Relaxed surfaces of As4Se2S3 (C2/c)

Miller indices refer to the conventional cell with roughly a = 10.2 Å, b = 11.7 Å, c = 9.0 Å, beta = 107.9°. A slab's termination, or an adsorbate's site, needn't be the most stable one. Unless it was free, the lattice is the bulk crystal's, which may come from another functional.

A (010) slab (16 As, 12 S and 8 Se atoms), relaxed in r2SCAN+rVV10 with the first 18 atoms held:
36
Lattice="8.7915 0 0 3.2652 9.474 0 0 0 23.0813" pbc="T T F"
As 4.895 1.001 9.369
As 11.557 8.473 9.369
As 2.612 3.764 9.508
As 5.049 5.71 9.508
Se 1.446 1.693 10.159
S 6.417 3.998 10.152
S 10.035 5.476 10.152
Se 6.215 7.781 10.159
S 6.594 0 10.529
S 3.83 4.737 12.553
S 4.007 0.739 12.93
Se 8.978 3.044 12.922
Se 7.475 6.43 12.922
S 3.654 8.735 12.93
As 7.812 0.973 13.574
As 8.64 8.501 13.574
As 5.529 3.736 13.712
As 2.132 5.738 13.712
S 2.198 0 6.963
Se 5.774 1.739 7.295
S 2.026 3.987 7.334
S 5.635 5.487 7.334
Se 10.679 7.735 7.295
As 6.98 3.755 7.979
As 9.473 5.719 7.979
As 0.512 0.984 8.108
As 7.149 8.49 8.108
As 9.912 3.753 14.973
As 6.54 5.721 14.973
As 3.444 0.982 15.102
As 4.217 8.492 15.102
S 8.398 0.75 15.747
S 8.054 8.724 15.747
Se 4.65 2.998 15.786
Se 3.011 6.476 15.786
S 8.226 4.737 16.119

A (11-1) slab (16 As, 12 S and 8 Se atoms), relaxed in r2SCAN+rVV10 with the first 14 atoms held:
36
Lattice="7.5163 0 0 -2.7459 9.8762 0 0 0 25.26" pbc="T T F"
S 4.196 2.833 10.055
S 3.337 9.643 10.249
As 3.07 1.467 11.502
Se 0.901 2.381 11.686
S -1.119 5.705 11.808
As -0.818 7.967 11.905
Se 2.708 5.597 12.024
Se 1.226 8.314 13.236
As 4.752 5.944 13.355
S 5.053 8.206 13.452
Se 5.779 1.653 13.574
As 3.61 2.568 13.758
S 0.598 4.268 15.011
S 2.484 1.201 15.205
S 5.922 1.319 7.027
As 1.808 7.956 7.235
Se 1.251 3.498 7.345
Se 4.055 7.33 7.381
S 1.42 0.189 8.354
As 4.631 0.227 8.522
As -0.051 1.907 8.621
S 0.675 6.959 8.944
As 1.082 4.763 9.388
As 5.005 8.411 9.359
As 3.54 4.986 9.906
As 0.394 8.924 15.354
As -1.071 5.5 15.901
As 2.852 9.148 15.872
S 3.259 6.952 16.316
As 6.731 2.127 16.639
As 2.049 3.808 16.738
S 5.26 3.845 16.906
Se 5.429 0.536 17.915
Se -0.121 6.581 17.879
As 2.126 5.954 18.025
S 0.758 2.715 18.233

A (11-2) slab (24 As, 18 S and 12 Se atoms), relaxed in r2SCAN+rVV10 with the first 18 atoms held:
54
Lattice="7.5163 0 0 3.9341 15.2652 0 0 0 25.6443" pbc="T T F"
As 8.38 13.099 11.017
As 6.698 8.256 11.172
Se 10.55 12.19 11.226
S 5.368 15.164 11.458
S 4.196 2.816 11.6
As 7.344 1.482 11.729
S 6.397 6.154 12.015
Se 8.743 9.12 12.242
Se 2.708 6.145 12.256
S 5.053 9.111 12.484
As 4.106 13.783 12.769
S 7.254 12.449 12.899
S 6.082 0.101 13.04
Se 0.901 3.076 13.273
As 4.752 7.01 13.327
As 3.07 2.166 13.482
As 7.856 10.503 13.939
As 10.274 11.027 14.627
As 7.483 1.768 7.093
As 9.174 6.697 7.163
S 6.376 8.838 7.23
Se 3.857 5.93 7.315
As 5.117 10.686 7.473
S 8.393 12.818 7.6
S 3.25 9.39 7.891
Se 1.979 2.88 7.963
Se 7.544 14.813 7.963
S 11.231 15.027 8.152
S 5.785 2.654 8.303
As 4.77 7.838 8.54
S 8.2 6.187 9.129
As 5.49 0.577 9.245
As 8.075 11.322 9.306
Se 5.741 11.31 9.771
As 1.198 4.08 9.871
As 3.573 4.721 10.526
As 3.903 4.221 14.623
S 7.881 7.217 15.453
Se 9.529 13.051 15.682
As 5.206 15.064 15.829
Se 5.901 3.134 15.939
As 5.909 8.258 15.97
S 2.41 4.34 16.309
S 5.627 12.862 16.303
S 2.996 9.518 16.377
Se 3.389 0.73 16.606
S 4.816 6.588 17.2
As 8.894 8.197 17.25
As 6.376 5.053 17.465
As 3.674 12.979 17.461
Se 7.012 9.64 17.656
S 11.41 15.247 17.682
As 2.756 2.709 17.798
As 5.243 2.972 18.247

A (010) slab (24 As, 18 S and 12 Se atoms), relaxed in r2SCAN+rVV10 with the first 18 atoms held:
54
Lattice="8.7915 0 0 3.2652 9.474 0 0 0 28.684" pbc="T T F"
S 3.83 4.737 12.553
S 4.007 0.739 12.93
Se 8.978 3.044 12.922
Se 7.475 6.43 12.922
S 3.654 8.735 12.93
As 7.812 0.973 13.574
As 8.64 8.501 13.574
As 5.529 3.736 13.712
As 2.132 5.738 13.712
As 9.925 3.736 14.972
As 6.528 5.738 14.972
As 3.416 0.973 15.11
As 4.245 8.501 15.11
S 8.403 0.739 15.754
Se 4.582 3.044 15.762
Se 3.079 6.43 15.762
S 8.05 8.735 15.754
S 8.226 4.737 16.131
S 2.198 0 6.988
Se 5.714 1.79 7.292
Se 10.738 7.684 7.292
S 2.028 3.949 7.393
S 5.633 5.525 7.393
As 6.96 3.772 8.012
As 9.492 5.702 8.012
As 0.522 0.974 8.157
As 7.139 8.5 8.157
As 4.868 1.031 9.37
As 11.584 8.443 9.37
As 2.62 3.739 9.569
As 5.041 5.735 9.569
Se 1.479 1.653 10.213
S 6.429 4.008 10.195
S 10.024 5.466 10.195
Se 6.182 7.821 10.213
S 6.594 0 10.477
S 2.198 0 18.207
Se 5.874 1.653 18.471
S 2.033 4.008 18.489
S 5.628 5.466 18.489
Se 10.578 7.821 18.471
As 7.016 3.739 19.115
As 9.437 5.735 19.115
As 0.473 1.031 19.314
As 7.188 8.443 19.314
As 4.918 0.974 20.527
As 11.534 8.5 20.527
As 2.564 3.772 20.672
As 5.097 5.702 20.672
S 6.424 3.949 21.291
S 10.028 5.525 21.291
Se 1.318 1.79 21.392
Se 6.343 7.684 21.392
S 6.594 0 21.696
